Relaxed crystal structures

Mn2NiPt (Pmmm), relaxed in r2SCAN:
{"group": "Pmmm", "cell": {"a": 2.744, "b": 3.585, "c": 5.431}, "sites": [["Mn", "2q", 0, 0, 0.2357], ["Ni", "1f", 0.5, 0.5, 0], ["Pt", "1h", 0.5, 0.5, 0.5]]}

Mn2NiIr (Pmmm), relaxed in r2SCAN:
{"group": "Pmmm", "cell": {"a": 2.705, "b": 3.592, "c": 5.282}, "sites": [["Mn", "2q", 0, 0, 0.2425], ["Ni", "1f", 0.5, 0.5, 0], ["Ir", "1h", 0.5, 0.5, 0.5]]}

MnNi2Be (P4/mmm), relaxed in r2SCAN:
{"group": "P4/mmm", "cell": {"a": 2.566, "c": 6.213}, "sites": [["Be", "1a", 0, 0, 0], ["Mn", "1b", 0, 0, 0.5], ["Ni", "2h", 0.5, 0.5, 0.213]]}

Mn2NiGa (I-4m2), relaxed in r2SCAN:
{"group": "I-4m2", "cell": {"a": 3.852, "c": 6.908}, "sites": [["Ga", "2a", 0, 0, 0], ["Mn", "2b", 0, 0, 0.5], ["Mn", "2c", 0, 0.5, 0.25], ["Ni", "2d", 0, 0.5, 0.75]]}

MnNiIr2 (P4/mmm), relaxed in r2SCAN:
{"group": "P4/mmm", "cell": {"a": 2.694, "c": 7.136}, "sites": [["Mn", "1a", 0, 0, 0], ["Ni", "1b", 0, 0, 0.5], ["Ir", "2h", 0.5, 0.5, 0.2544]]}

MnNi3Be2 (P4/mmm), relaxed in r2SCAN:
{"group": "P4/mmm", "cell": {"a": 2.567, "c": 8.847}, "sites": [["Mn", "1a", 0, 0, 0], ["Ni", "2h", 0.5, 0.5, 0.2028], ["Be", "2g", 0, 0, 0.3502], ["Ni", "1d", 0.5, 0.5, 0.5]]}

MnNi2Be (P4/mmm), relaxed in r2SCAN:
{"group": "P4/mmm", "cell": {"a": 2.579, "c": 12.32}, "sites": [["Ni", "1c", 0.5, 0.5, 0], ["Mn", "2g", 0, 0, 0.1438], ["Ni", "2h", 0.5, 0.5, 0.2876], ["Be", "2g", 0, 0, 0.3931], ["Ni", "1d", 0.5, 0.5, 0.5]]}

MnNi3Be2 (Cmmm), relaxed in r2SCAN:
{"group": "Cmmm", "cell": {"a": 3.838, "b": 11.294, "c": 2.774}, "sites": [["Mn", "2a", 0, 0, 0], ["Be", "4i", 0, 0.3364, 0], ["Ni", "2c", 0.5, 0, 0.5], ["Ni", "4j", 0, 0.1763, 0.5]]}

MnNi3Be2 (P4/mmm), relaxed in r2SCAN:
{"group": "P4/mmm", "cell": {"a": 2.567, "c": 17.687}, "sites": [["Be", "1a", 0, 0, 0], ["Ni", "2h", 0.5, 0.5, 0.0748], ["Mn", "2g", 0, 0, 0.176], ["Ni", "2h", 0.5, 0.5, 0.2773], ["Be", "2g", 0, 0, 0.3509], ["Ni", "2h", 0.5, 0.5, 0.4262], ["Be", "1b", 0, 0, 0.5]]}
